Relaxed structures: In0.5625Ga0.4375As0.25P0.75/In0.25Al0.1875Ga0.5625As on GaAs(001)

Each layer is strained to the substrate's lattice, and an alloy is one quasirandom cell.

A superlattice of the two layers (Al5As30Ga23In20P18), relaxed in r2SCAN:
96
Lattice="7.9917 0 0 0 7.9917 0 0 0 35.0772" pbc="T T T"
In 0.012 7.949 0.724
Ga 3.992 7.942 0.703
In 3.999 4.034 0.815
In 0.002 4.042 0.872
As 5.886 7.878 2.221
As 2.111 0.002 2.268
P 2.031 3.994 2.376
P 5.968 4.1 2.358
Ga 2.055 2.034 3.701
In 5.934 2 3.743
Ga 2.048 5.961 3.679
Ga 5.933 5.977 3.733
P 0.013 5.991 4.905
P 0.122 2.008 5.028
P 3.968 5.979 5.117
P 3.866 2.013 5.23
In 0.038 4.046 6.515
Ga 3.95 4.035 6.531
In 0.089 7.948 6.462
Ga 3.907 7.956 6.475
As 5.903 7.988 7.846
P 5.886 4.014 7.879
P 2.103 4.114 8.003
P 2.096 7.876 7.98
In 2.028 1.988 9.387
In 5.965 2.03 9.426
Ga 2.058 6.006 9.425
In 5.94 5.978 9.463
P 0.123 5.984 10.771
P 0.014 2.019 10.886
P 3.874 6.072 10.946
As 3.981 1.906 11.078
In 0.048 7.961 12.345
In 0.065 4.038 12.387
Ga 3.942 7.898 12.447
In 3.944 4.071 12.482
P 6.025 4.107 13.868
As 5.924 7.867 13.854
P 1.978 4.001 14.038
As 2.061 7.984 14.012
In 5.981 2.044 15.302
Ga 5.995 5.925 15.321
Ga 2.01 2.061 15.386
Ga 1.998 5.932 15.385
P 0.078 2.08 16.743
P 4.025 5.888 16.668
P 7.966 5.915 16.654
P 3.919 2.102 16.778
Ga 4.003 4.033 18.138
Ga 7.988 4.029 18.081
In 4.013 7.956 18.138
In 7.981 7.963 18.14
As 1.974 4.108 19.51
As 6.024 3.998 19.572
As 2.001 7.878 19.727
As 5.997 0.006 19.8
In 1.972 2.058 21.096
Al 6.02 2.058 21.101
Ga 1.971 5.93 21.129
Al 6.015 5.94 21.093
As 4.002 5.88 22.481
As 4.092 2.104 22.558
As 7.98 5.974 22.579
As 7.898 2.001 22.655
Ga 4.008 4.011 24.027
Ga 7.979 4.005 24.031
In 4.009 7.968 24.026
Ga 7.978 7.968 24.047
As 1.996 3.996 25.425
As 5.993 4.001 25.443
As 1.909 7.99 25.557
As 6.085 7.98 25.58
Ga 1.977 2.049 26.912
Al 6.01 2.046 26.908
Ga 1.976 5.943 26.91
Ga 6.01 5.939 26.906
As 3.999 2.089 28.296
As 7.983 2.119 28.343
As 4.005 5.91 28.282
As 7.977 5.882 28.331
Ga 4.009 4.01 29.803
In 4.02 7.987 29.826
In 7.964 7.988 29.828
Ga 7.972 4.01 29.878
As 2.024 4.071 31.229
As 5.959 3.996 31.322
As 1.996 7.914 31.396
As 5.992 0.013 31.498
In 2.02 2.041 32.85
Al 5.97 2.037 32.836
Ga 2.016 5.953 32.785
Al 5.976 5.965 32.812
As 0.014 5.934 34.169
As 3.982 6.036 34.241
As 7.886 2.056 34.307
As 4.099 1.939 34.384
